Relaxed structures: P42/mnm MgSb2O6(001) on I4/mmm CsAuCl3(001)

5 cells of MgSb2O6(001) on 2 of CsAuCl3(001), with [2-10] along [110]; the film is strained by −0.4% and −0.4% in the plane and +0.4% along its normal. The learned potential PET-MAD placed the film on the substrate, for up to three pairs of terminations. DFT then relaxed up to 6 Å on each side of the interface, with the rest of the substrate held and the rest of the film rigid, and the same atoms of each slab alone.

The interface (20 Au, 60 Cl, 20 Cs, 20 Mg, 120 O and 40 Sb atoms), relaxed in r2SCAN+rVV10:
280
Lattice="7.3266 7.3266 0 -7.3266 7.3266 0 0 0 60.48" pbc="T T F"
Cl -7.324 7.326 6.958
Cl 0.003 7.326 6.958
Cs -3.653 7.321 7.173
Cs 3.674 7.321 7.173
Au -7.319 7.326 9.274
Au 0.007 7.326 9.274
Cl -1.996 2.002 9.418
Au -3.659 3.661 9.403
Cl -2 5.323 9.423
Cl 2 5.318 9.414
Cl -5.319 9.327 9.419
Cl -1.996 9.329 9.418
Cl 2.008 9.327 9.419
Au -3.659 10.988 9.403
Cl 2 12.645 9.414
Cl -2 12.65 9.423
Cl -7.321 7.321 11.597
Cl 0.006 7.321 11.597
Cs 0.003 3.657 12.065
Cs -3.661 7.323 12.125
Cs 3.666 7.323 12.125
Cs 0.003 10.983 12.065
Cl -3.663 3.663 12.47
Cl 3.663 3.663 12.47
Au 0 0 14.782
Cl -1.663 1.664 14.782
Cl 1.663 1.663 14.782
Au -3.663 3.663 14.782
Au 3.663 3.663 14.782
Cl -5.663 5.663 14.782
Cl -1.664 5.663 14.782
Cl 1.663 5.663 14.782
Cl 5.663 5.663 14.782
Au 0 7.327 14.782
Cl -1.664 8.99 14.782
Cl 1.663 8.99 14.782
Cl -3.663 3.663 17.095
Cl 3.663 3.663 17.095
Cs 0 3.663 17.477
Cs -3.663 7.327 17.477
Cs 3.663 7.327 17.477
Cs 0 10.99 17.477
Cl 0 0 17.86
Cl 0 7.327 17.86
Au 0 0 20.172
Cl -2 2 20.172
Cl 2 2 20.172
Au -3.663 3.663 20.172
Au 3.663 3.663 20.172
Cl -5.327 5.327 20.172
Cl -2 5.327 20.172
Cl 2 5.327 20.172
Cl 5.327 5.327 20.172
Au 0 7.327 20.172
Cl -2 9.326 20.172
Cl 2 9.326 20.172
Cl 0 0 22.484
Cl 0 7.327 22.484
Cs 0 3.663 22.866
Cs -3.663 7.327 22.866
Cs 3.663 7.327 22.866
Cs 0 10.99 22.866
Cl -3.663 3.663 23.249
Cl 3.663 3.663 23.249
Au 0 0 25.561
Cl -1.663 1.664 25.561
Cl 1.663 1.663 25.561
Au -3.663 3.663 25.561
Au 3.663 3.663 25.561
Cl -5.663 5.663 25.561
Cl -1.664 5.663 25.561
Cl 1.663 5.663 25.561
Cl 5.663 5.663 25.561
Au 0 7.327 25.561
Cl -1.664 8.99 25.561
Cl 1.663 8.99 25.561
Cl -3.663 3.663 27.873
Cl 3.663 3.663 27.873
Cs 3.663 7.308 28.245
Cs 0.033 3.664 28.296
Cs -3.662 7.344 28.253
Cs -0.031 11.001 28.298
Cl 0 14.65 28.651
Cl -0.006 7.354 28.842
Cl -1.969 1.992 30.865
Cl -1.989 5.284 30.879
Cl 1.974 9.353 30.89
Au 3.666 10.977 30.895
Cl 1.991 12.638 30.874
Au 3.665 3.669 31.019
Cl 2.015 5.33 30.995
Cl 5.316 5.341 31.001
Cl -5.314 9.325 30.953
Cl -1.996 9.348 31.008
Au 0.033 14.616 30.97
Au -0.028 7.308 31.179
Cs -3.631 7.158 33.248
Cs 3.668 7.637 33.208
Cl 0.061 14.59 33.264
Cl -0.005 6.999 33.562
O -3.824 9.539 35.177
O 3.923 9.704 35.732
O -4.77 5.524 35.787
O 5.451 6.852 35.842
O -0.189 3.917 35.909
O 2.276 5.291 35.883
O -2.03 6.773 35.933
O -0.625 11.16 35.934
O 1.296 8.421 35.988
O 0.511 0.837 36.054
Sb -0.349 7.555 36.182
Sb -1.823 3.147 36.305
Sb -5.173 8.97 36.256
Sb 0.982 12.015 36.293
Sb 3.888 6.034 36.373
Mg 1.007 4.644 37.51
Mg -3.3 6.171 37.483
Mg 2.478 9.041 37.541
Mg 6.742 7.512 37.577
Mg -1.699 10.556 37.649
O -2.473 4.322 37.742
O 0.158 6.43 37.734
O -4.316 7.917 37.707
O -0.981 8.711 37.701
O -1.39 2.003 37.824
O 1.934 2.887 37.758
O 4.516 4.9 37.822
O 3.391 7.238 37.827
O 1.628 10.868 37.754
O 0.416 13.114 37.805
O 0.718 0.841 39.297
Sb -1.923 3.195 39.325
O -0.145 4.059 39.288
O 2.183 5.221 39.295
O -4.508 5.546 39.278
O -2.212 6.708 39.271
O 5.715 6.964 39.322
Sb -0.433 7.574 39.266
O 1.331 8.473 39.29
Sb -4.825 9.044 39.289
O 3.635 9.638 39.297
O -3.033 9.904 39.279
O -0.704 11.091 39.334
Sb 1.065 11.989 39.329
Sb 3.945 6.091 39.364
O -1.341 2.015 40.785
O 1.927 2.884 40.768
O -2.482 4.361 40.79
Sb 1.019 4.643 40.787
O 4.533 4.921 40.806
Sb -3.363 6.127 40.787
O 0.135 6.411 40.759
O 3.372 7.276 40.804
Sb 6.896 7.586 40.795
O -4.251 7.886 40.772
O -1.006 8.73 40.765
Sb 2.487 9.043 40.795
Sb -1.898 10.484 40.802
O 1.621 10.816 40.792
O 0.466 13.149 40.789
O 0.677 0.819 42.356
Mg -1.903 3.181 42.356
O -0.085 4.076 42.356
O 2.142 5.215 42.356
O -4.481 5.542 42.356
Mg 3.958 6.111 42.356
O -2.254 6.681 42.356
O 5.776 7.007 42.356
Mg -0.438 7.577 42.356
O 1.38 8.472 42.356
Mg -4.833 9.042 42.356
O 3.608 9.611 42.356
O -3.016 9.938 42.356
O -0.788 11.077 42.356
Mg 1.028 11.973 42.356
O -1.323 2.022 43.947
O 1.92 2.875 43.948
O -2.476 4.341 43.948
Sb 1.029 4.645 43.91
O 4.539 4.952 43.947
Sb -3.367 6.11 43.91
O 0.143 6.418 43.947
O 3.385 7.271 43.948
Sb 6.89 7.576 43.91
O -4.253 7.883 43.947
O -1.011 8.737 43.948
Sb 2.494 9.041 43.91
Sb -1.902 10.506 43.91
O 1.608 10.813 43.947
O 0.454 13.133 43.948
O 0.722 0.829 45.408
Sb -1.901 3.179 45.446
O -0.128 4.065 45.409
O 2.187 5.225 45.408
O -4.524 5.53 45.409
Sb 3.96 6.11 45.446
O -2.209 6.691 45.408
O 5.733 6.995 45.409
Sb -0.436 7.575 45.446
O 1.337 8.461 45.409
Sb -4.832 9.04 45.446
O 3.652 9.621 45.408
O -3.059 9.926 45.409
O -0.744 11.087 45.408
Sb 1.03 11.971 45.446
O -1.337 2.063 47
O 1.927 2.829 46.999
O -2.469 4.294 46.999
Mg 1.03 4.645 47
O 4.525 4.994 47
Mg -3.366 6.11 47
O 0.129 6.459 47
O 3.392 7.224 46.999
Mg 6.891 7.576 47
O -4.267 7.924 47
O -1.004 8.69 46.999
Mg 2.495 9.041 47
Mg -1.901 10.506 47
O 1.594 10.855 47
O 0.461 13.086 46.999
O 0.725 0.827 48.566
Sb -1.902 3.179 48.569
O -0.135 4.065 48.566
O 2.191 5.223 48.566
O -4.531 5.531 48.566
Sb 3.959 6.11 48.569
O -2.205 6.689 48.566
O 5.726 6.996 48.566
Sb -0.437 7.575 48.569
O 1.331 8.461 48.566
Sb -4.833 9.041 48.569
O 3.656 9.619 48.566
O -3.065 9.926 48.566
O -0.74 11.085 48.566
Sb 1.028 11.971 48.569
Sb 1.027 4.645 50.037
Sb -3.368 6.11 50.037
Sb 6.889 7.575 50.037
Sb 2.493 9.041 50.037
Sb -1.903 10.506 50.037
O -1.321 2.021 50.074
O 1.914 2.873 50.074
O -2.482 4.338 50.074
O 4.54 4.952 50.074
O 0.144 6.417 50.074
O 3.379 7.269 50.074
O -4.252 7.882 50.074
O -1.017 8.734 50.074
O 1.609 10.813 50.074
O 0.449 13.13 50.074
O 0.716 0.825 51.575
O -0.127 4.069 51.576
O 2.182 5.221 51.575
O -4.523 5.534 51.576
O -2.214 6.686 51.575
O 5.734 7 51.576
O 1.338 8.465 51.576
O 3.647 9.617 51.575
O -3.058 9.93 51.576
O -0.749 11.082 51.575
Mg -1.904 3.181 51.874
Mg 3.957 6.112 51.874
Mg -0.439 7.577 51.874
Mg -4.835 9.043 51.874
Mg 1.026 11.973 51.874
Sb 1.027 4.645 53.054
Sb -3.369 6.11 53.054
Sb 6.888 7.575 53.054
Sb 2.492 9.04 53.054
Sb -1.904 10.506 53.054
O -1.249 1.864 53.492
O 1.835 3.029 53.493
O -2.561 4.494 53.493
O 4.612 4.795 53.492
O 0.216 6.26 53.492
O 3.3 7.425 53.493
O -4.18 7.725 53.492
O -1.095 8.89 53.493
O 1.681 10.656 53.492
O 0.37 13.286 53.493

The strained slab of P42/mnm MgSb2O6(001) alone (20 Mg, 120 O and 40 Sb atoms), relaxed in r2SCAN+rVV10:
180
Lattice="7.3266 7.3266 0 -7.3266 7.3266 0 0 0 30.72" pbc="T T F"
O 0.887 0.912 6.545
O -0.294 3.982 6.545
O 2.353 5.308 6.545
O -4.689 5.448 6.545
O -2.043 6.773 6.545
O 5.568 6.913 6.545
O 1.172 8.378 6.545
O 3.818 9.704 6.545
O -3.224 9.844 6.545
O -0.578 11.169 6.545
Sb -1.901 3.18 6.991
Sb 3.96 6.11 6.991
Sb -0.436 7.575 6.991
Sb -4.832 9.041 6.991
Sb 1.03 11.972 6.991
Mg 1.03 4.645 8.182
Mg -3.366 6.111 8.182
Mg 6.891 7.576 8.181
Mg 2.495 9.041 8.181
Mg -1.901 10.506 8.181
O -1.328 2.029 8.464
O 1.922 2.865 8.464
O -2.474 4.331 8.464
O 4.534 4.96 8.464
O 0.138 6.425 8.464
O 3.387 7.261 8.464
O -4.258 7.89 8.464
O -1.009 8.727 8.464
O 1.603 10.821 8.464
O 0.456 13.123 8.464
O 0.725 0.835 9.974
Sb -1.901 3.18 10.009
O -0.13 4.06 9.974
O 2.191 5.231 9.974
O -4.527 5.526 9.974
Sb 3.961 6.111 10.009
O -2.205 6.696 9.974
O 5.731 6.991 9.974
Sb -0.435 7.576 10.009
O 1.335 8.456 9.974
Sb -4.831 9.041 10.009
O 3.656 9.626 9.973
O -3.061 9.922 9.974
O -0.74 11.092 9.974
Sb 1.03 11.972 10.009
O -1.323 2.013 11.471
O 1.918 2.883 11.471
O -2.477 4.348 11.471
Sb 1.03 4.646 11.472
O 4.538 4.943 11.471
Sb -3.366 6.111 11.472
O 0.142 6.409 11.471
O 3.384 7.279 11.471
Sb 6.891 7.577 11.472
O -4.254 7.874 11.471
O -1.012 8.744 11.471
Sb 2.495 9.042 11.472
Sb -1.9 10.507 11.472
O 1.607 10.805 11.471
O 0.453 13.14 11.471
O 0.679 0.819 13.039
Mg -1.901 3.181 13.038
O -0.084 4.076 13.038
O 2.144 5.215 13.039
O -4.48 5.542 13.038
Mg 3.96 6.111 13.038
O -2.252 6.681 13.039
O 5.778 7.007 13.038
Mg -0.436 7.577 13.038
O 1.382 8.472 13.038
Mg -4.832 9.042 13.038
O 3.609 9.611 13.039
O -3.014 9.938 13.038
O -0.787 11.077 13.039
Mg 1.03 11.973 13.038
O -1.321 2.022 14.629
O 1.921 2.875 14.631
O -2.474 4.341 14.631
Sb 1.031 4.645 14.592
O 4.54 4.952 14.629
Sb -3.365 6.11 14.592
O 0.144 6.418 14.629
O 3.387 7.271 14.631
Sb 6.892 7.576 14.592
O -4.251 7.883 14.629
O -1.009 8.737 14.631
Sb 2.496 9.041 14.592
Sb -1.9 10.506 14.592
O 1.61 10.814 14.629
O 0.456 13.133 14.631
O 0.724 0.829 16.091
Sb -1.899 3.179 16.128
O -0.127 4.065 16.091
O 2.189 5.225 16.091
O -4.522 5.53 16.091
Sb 3.962 6.11 16.128
O -2.207 6.691 16.091
O 5.735 6.995 16.091
Sb -0.434 7.575 16.128
O 1.339 8.461 16.091
Sb -4.83 9.04 16.128
O 3.654 9.621 16.091
O -3.057 9.926 16.091
O -0.742 11.087 16.091
Sb 1.032 11.971 16.128
O -1.335 2.063 17.683
O 1.928 2.828 17.682
O -2.468 4.294 17.682
Mg 1.032 4.645 17.683
O 4.527 4.994 17.683
Mg -3.364 6.11 17.683
O 0.13 6.459 17.683
O 3.394 7.224 17.682
Mg 6.893 7.576 17.683
O -4.265 7.924 17.683
O -1.002 8.69 17.682
Mg 2.497 9.041 17.683
Mg -1.899 10.506 17.683
O 1.596 10.855 17.683
O 0.463 13.086 17.682
O 0.727 0.827 19.248
O -0.133 4.065 19.248
O 2.192 5.223 19.248
O -4.529 5.531 19.248
O -2.204 6.689 19.248
O 5.728 6.996 19.248
O 1.332 8.461 19.248
O 3.658 9.619 19.248
O -3.064 9.926 19.248
O -0.738 11.085 19.248
Sb -1.9 3.179 19.252
Sb 3.961 6.11 19.252
Sb -0.435 7.575 19.252
Sb -4.831 9.041 19.252
Sb 1.03 11.971 19.252
Sb 1.029 4.645 20.72
Sb -3.367 6.11 20.72
Sb 6.891 7.575 20.72
Sb 2.495 9.041 20.72
Sb -1.901 10.506 20.72
O -1.32 2.021 20.757
O 1.916 2.873 20.756
O -2.48 4.338 20.756
O 4.542 4.952 20.757
O 0.146 6.417 20.757
O 3.381 7.269 20.756
O -4.25 7.882 20.757
O -1.015 8.734 20.756
O 1.611 10.813 20.757
O 0.45 13.13 20.756
O 0.718 0.825 22.258
O -0.125 4.069 22.259
O 2.183 5.221 22.258
O -4.521 5.534 22.259
O -2.213 6.686 22.258
O 5.736 7 22.259
O 1.34 8.465 22.259
O 3.649 9.617 22.258
O -3.056 9.93 22.259
O -0.747 11.082 22.258
Mg -1.903 3.181 22.557
Mg 3.959 6.112 22.557
Mg -0.437 7.577 22.557
Mg -4.833 9.043 22.557
Mg 1.028 11.973 22.557
Sb 1.029 4.645 23.737
Sb -3.367 6.11 23.737
Sb 6.89 7.575 23.737
Sb 2.494 9.04 23.737
Sb -1.902 10.506 23.737
O -1.248 1.864 24.175
O 1.837 3.029 24.175
O -2.559 4.494 24.175
O 4.614 4.795 24.175
O 0.218 6.26 24.175
O 3.302 7.425 24.175
O -4.178 7.725 24.175
O -1.094 8.89 24.175
O 1.683 10.656 24.175
O 0.372 13.286 24.175
